Relaxed structures: In2Ti2O7

Biaxial strain was applied to In2Ti2O7 in the (001) plane. Positive strain is tensile. Indices refer to the conventional cell of the ordered crystal (C2/m). The atoms and the rest of the lattice relaxed, so that the only stress is the imposed one.

In2Ti2O7 (C2/m), relaxed in CAM-B3LYP+SOC (our DFT code):
{"group": "C2/m", "cell": {"a": 6.476, "b": 9.068, "c": 5.201, "beta": 101.02}, "sites": [["In", "4g", 0, 0.3124, 0], ["O", "2c", 0, 0, 0.5], ["O", "4i", 0.0716, 0.5, 0.2743], ["O", "8j", 0.2301, 0.168, 0.2035], ["Ti", "4i", 0.2482, 0, 0.3976]]}

In2Ti2O7 (C2/m), relaxed in optB88-vdW (SIESTA):
{"group": "C2/m", "cell": {"a": 6.594, "b": 9.166, "c": 5.252, "beta": 100.71}, "sites": [["In", "4g", 0, 0.3101, 0], ["O", "2c", 0, 0, 0.5], ["O", "4i", 0.0705, 0.5, 0.2736], ["O", "8j", 0.2347, 0.1706, 0.2117], ["Ti", "4i", 0.2497, 0, 0.4024]]}

In2Ti2O7 (C2/m), -1% biaxial strain in the (001) plane, relaxed in CAM-B3LYP+SOC (our DFT code):
{"group": "C2/m", "cell": {"a": 6.411, "b": 8.976, "c": 5.249, "beta": 100.52}, "sites": [["In", "4g", 0, 0.3123, 0], ["O", "2c", 0, 0, 0.5], ["O", "4i", 0.0717, 0.5, 0.275], ["O", "8j", 0.2304, 0.1691, 0.2049], ["Ti", "4i", 0.2496, 0.5, 0.6015]]}

In2Ti2O7 (C2/m), -1% biaxial strain in the (001) plane, relaxed in optB88-vdW (SIESTA):
{"group": "C2/m", "cell": {"a": 6.529, "b": 9.072, "c": 5.299, "beta": 100.15}, "sites": [["In", "4g", 0, 0.3098, 0], ["O", "2c", 0, 0, 0.5], ["O", "4i", 0.0708, 0.5, 0.274], ["O", "8j", 0.2352, 0.172, 0.2135], ["Ti", "4i", 0.248, 0.5, 0.5966]]}

In2Ti2O7 (C2/m), -2% biaxial strain in the (001) plane, relaxed in CAM-B3LYP+SOC (our DFT code):
{"group": "C2/m", "cell": {"a": 6.346, "b": 8.885, "c": 5.298, "beta": 100.03}, "sites": [["In", "4g", 0, 0.3123, 0], ["O", "2c", 0, 0, 0.5], ["O", "4i", 0.0722, 0.5, 0.2758], ["O", "8j", 0.2306, 0.1702, 0.2062], ["Ti", "4i", 0.2475, 0.5, 0.6008]]}

In2Ti2O7 (C2/m), -2% biaxial strain in the (001) plane, relaxed in optB88-vdW (SIESTA):
{"group": "C2/m", "cell": {"a": 6.463, "b": 8.98, "c": 5.347, "beta": 99.64}, "sites": [["In", "4g", 0, 0.3096, 0], ["O", "2c", 0, 0, 0.5], ["O", "4i", 0.0715, 0.5, 0.2746], ["O", "8j", 0.2354, 0.1733, 0.2151], ["Ti", "4i", 0.2458, 0.5, 0.5958]]}

In2Ti2O7 (C2/m), -3% biaxial strain in the (001) plane, relaxed in HSE06 (our DFT code):
{"group": "C2/m", "cell": {"a": 6.272, "b": 8.8, "c": 5.352, "beta": 99.31}, "sites": [["In", "4g", 0, 0.3123, 0], ["O", "2c", 0, 0, 0.5], ["O", "4i", 0.0731, 0.5, 0.2767], ["O", "8j", 0.2312, 0.1717, 0.208], ["Ti", "4i", 0.2445, 0.5, 0.6004]]}

In2Ti2O7 (C2/m), -3% biaxial strain in the (001) plane, relaxed in PBEsol (our DFT code):
{"group": "C2/m", "cell": {"a": 6.279, "b": 8.799, "c": 5.356, "beta": 99.17}, "sites": [["In", "4g", 0, 0.3119, 0], ["O", "2c", 0, 0, 0.5], ["O", "4i", 0.0733, 0.5, 0.2753], ["O", "8j", 0.2329, 0.1735, 0.2112], ["Ti", "4i", 0.2432, 0.5, 0.5987]]}

In2Ti2O7 (C2/m), -3% biaxial strain in the (001) plane, relaxed in r2SCAN (our DFT code):
{"group": "C2/m", "cell": {"a": 6.298, "b": 8.793, "c": 5.356, "beta": 99.25}, "sites": [["In", "4g", 0, 0.3117, 0], ["O", "2c", 0, 0, 0.5], ["O", "4i", 0.0733, 0.5, 0.2748], ["O", "8j", 0.2328, 0.1734, 0.2105], ["Ti", "4i", 0.2438, 0.5, 0.5985]]}

In2Ti2O7 (C2/m), -3% biaxial strain in the (001) plane, relaxed in CAM-B3LYP+SOC (our DFT code):
{"group": "C2/m", "cell": {"a": 6.282, "b": 8.794, "c": 5.349, "beta": 99.55}, "sites": [["In", "4g", 0, 0.3124, 0], ["O", "2c", 0, 0, 0.5], ["O", "4i", 0.073, 0.5, 0.2767], ["O", "8j", 0.2307, 0.1712, 0.2073], ["Ti", "4i", 0.2455, 0.5, 0.6003]]}

In2Ti2O7 (C2/m), -3% biaxial strain in the (001) plane, relaxed in optB88-vdW (SIESTA):
{"group": "C2/m", "cell": {"a": 6.397, "b": 8.889, "c": 5.395, "beta": 99.11}, "sites": [["In", "4g", 0, 0.3094, 0], ["O", "2c", 0, 0, 0.5], ["O", "4i", 0.0727, 0.5, 0.2752], ["O", "8j", 0.2358, 0.1747, 0.2167], ["Ti", "4i", 0.2436, 0.5, 0.595]]}

In2Ti2O7 (C2/m), -3% biaxial strain in the (001) plane, other dimensions held, relaxed in HSE06 (our DFT code):
{"group": "C2/m", "cell": {"a": 6.272, "b": 8.8, "c": 5.196, "beta": 100.45}, "sites": [["In", "4g", 0, 0.311, 0], ["O", "2c", 0, 0, 0.5], ["O", "4i", 0.0712, 0.5, 0.2719], ["O", "8j", 0.2345, 0.1742, 0.2134], ["Ti", "4i", 0.2458, 0.5, 0.5995]]}

In2Ti2O7 (C2/m), -3% biaxial strain in the (001) plane, other dimensions held, relaxed in PBEsol (our DFT code):
{"group": "C2/m", "cell": {"a": 6.279, "b": 8.799, "c": 5.201, "beta": 100.32}, "sites": [["In", "4g", 0, 0.3101, 0], ["O", "2c", 0, 0, 0.5], ["O", "4i", 0.071, 0.5, 0.2704], ["O", "8j", 0.2368, 0.1762, 0.2173], ["Ti", "4i", 0.2444, 0.5, 0.5979]]}

In2Ti2O7 (C2/m), -3% biaxial strain in the (001) plane, other dimensions held, relaxed in r2SCAN (our DFT code):
{"group": "C2/m", "cell": {"a": 6.298, "b": 8.793, "c": 5.203, "beta": 100.41}, "sites": [["In", "4g", 0, 0.3102, 0], ["O", "2c", 0, 0, 0.5], ["O", "4i", 0.0712, 0.5, 0.2702], ["O", "8j", 0.2365, 0.176, 0.2162], ["Ti", "4i", 0.245, 0.5, 0.5978]]}

In2Ti2O7 (C2/m), -3% biaxial strain in the (001) plane, other dimensions held, relaxed in CAM-B3LYP+SOC (our DFT code):
{"group": "C2/m", "cell": {"a": 6.282, "b": 8.794, "c": 5.195, "beta": 100.71}, "sites": [["In", "4g", 0, 0.3112, 0], ["O", "2c", 0, 0, 0.5], ["O", "4i", 0.0712, 0.5, 0.2721], ["O", "8j", 0.2338, 0.1736, 0.2124], ["Ti", "4i", 0.2468, 0.5, 0.5995]]}

In2Ti2O7 (C2/m), -3% biaxial strain in the (001) plane, other dimensions held, relaxed in optB88-vdW (SIESTA):
{"group": "C2/m", "cell": {"a": 6.397, "b": 8.889, "c": 5.247, "beta": 100.39}, "sites": [["In", "4g", 0, 0.308, 0], ["O", "2c", 0, 0, 0.5], ["O", "4i", 0.0704, 0.5, 0.2706], ["O", "8j", 0.2395, 0.1772, 0.2223], ["Ti", "4i", 0.2451, 0.5, 0.5949]]}
